Relaxed structures: Fm-3m Ir(110) on Fm-3m Na2S(110)

3 cells of Ir(110) on 1 of Na2S(110), with [1-1-2] along [1-10]; the film is strained by −2.5% and −2.5% in the plane and +1.8% along its normal. The learned potential PET-MAD placed the film on the substrate, for up to three pairs of terminations. DFT then relaxed up to 6 Å on each side of the interface, with the rest of the substrate held and the rest of the film rigid, and the same atoms of each slab alone.

The interface (27 Ir, 16 Na and 8 S atoms), relaxed in r2SCAN+rVV10:
51
Lattice="4.5791 0 0 0 6.4759 0 0 0 43.2" pbc="T T F"
Na 0.003 1.747 7.093
S 2.294 3.237 7.122
Na 0.004 4.723 7.1
S 0 0.001 9.274
Na 2.29 1.627 9.354
Na 2.289 4.849 9.352
Na 0 1.619 11.623
S 2.29 3.238 11.623
Na 0 4.857 11.623
S 0 0 13.912
Na 2.29 1.619 13.912
Na 2.29 4.857 13.912
Na 0 1.619 16.202
S 2.29 3.238 16.202
Na 0 4.857 16.202
S 0 0 18.491
Na 2.29 1.619 18.491
Na 2.29 4.857 18.491
S 2.293 3.245 20.724
Na 0.041 1.646 20.784
Na 4.545 4.842 20.788
Na 2.521 1.686 23.032
Na 2.077 4.828 23.023
S 0.008 0.019 23.196
Ir 0.754 1.114 25.221
Ir 3.832 5.413 25.22
Ir 2.293 3.264 25.357
Ir 0.004 3.264 26.545
Ir 3.044 1.106 26.581
Ir 1.543 5.423 26.581
Ir 0.761 1.113 27.927
Ir 3.825 5.416 27.927
Ir 2.293 3.264 28.028
Ir 3.061 1.097 29.352
Ir 0.004 3.264 29.359
Ir 1.525 5.432 29.352
Ir 0.767 1.106 30.728
Ir 2.293 3.264 30.728
Ir 3.819 5.423 30.728
Ir 3.056 1.105 32.064
Ir 0.004 3.264 32.064
Ir 1.53 5.422 32.064
Ir 0.767 1.104 33.46
Ir 2.294 3.263 33.46
Ir 3.82 5.422 33.46
Ir 3.059 1.104 34.873
Ir 0.006 3.263 34.873
Ir 1.532 5.421 34.873
Ir 0.77 1.102 36.119
Ir 2.297 3.261 36.119
Ir 3.823 5.419 36.119

The slab of Fm-3m Na2S(110) alone (16 Na and 8 S atoms), relaxed in r2SCAN+rVV10:
24
Lattice="4.5791 0 0 0 6.4759 0 0 0 30.24" pbc="T T F"
Na 0.003 1.747 7.159
S 2.294 3.237 7.187
Na 0.004 4.723 7.165
S 0 0.001 9.34
Na 2.29 1.627 9.419
Na 2.289 4.849 9.417
Na 0 1.619 11.688
S 2.29 3.238 11.688
Na 0 4.857 11.688
S 0 0 13.978
Na 2.29 1.619 13.978
Na 2.29 4.857 13.978
Na 0 1.619 16.267
S 2.29 3.238 16.267
Na 0 4.857 16.267
S 0 0 18.557
Na 2.29 1.619 18.557
Na 2.29 4.857 18.557
Na 0 1.614 20.84
Na 4.579 4.863 20.84
S 2.29 3.238 20.898
S 0 0 23.062
Na 2.29 1.486 23.089
Na 2.29 4.988 23.091

The strained slab of Fm-3m Ir(110) alone (27 Ir atoms), relaxed in r2SCAN+rVV10:
27
Lattice="4.5791 0 0 0 6.4759 0 0 0 24" pbc="T T F"
Ir 0.768 1.11 6.603
Ir 2.294 3.269 6.603
Ir 3.821 5.427 6.602
Ir 3.057 1.109 7.85
Ir 0.004 3.268 7.85
Ir 1.531 5.427 7.85
Ir 0.767 1.11 9.268
Ir 2.294 3.269 9.268
Ir 3.82 5.427 9.268
Ir 3.057 1.111 10.651
Ir 0.004 3.269 10.651
Ir 1.53 5.428 10.651
Ir 0.767 1.111 12.01
Ir 2.293 3.269 12.01
Ir 3.82 5.428 12.01
Ir 3.057 1.11 13.347
Ir 0.004 3.269 13.347
Ir 1.53 5.428 13.347
Ir 0.768 1.11 14.743
Ir 2.294 3.268 14.743
Ir 3.82 5.427 14.743
Ir 3.059 1.109 16.156
Ir 0.006 3.268 16.156
Ir 1.532 5.426 16.156
Ir 0.771 1.107 17.401
Ir 2.297 3.266 17.401
Ir 3.823 5.425 17.401
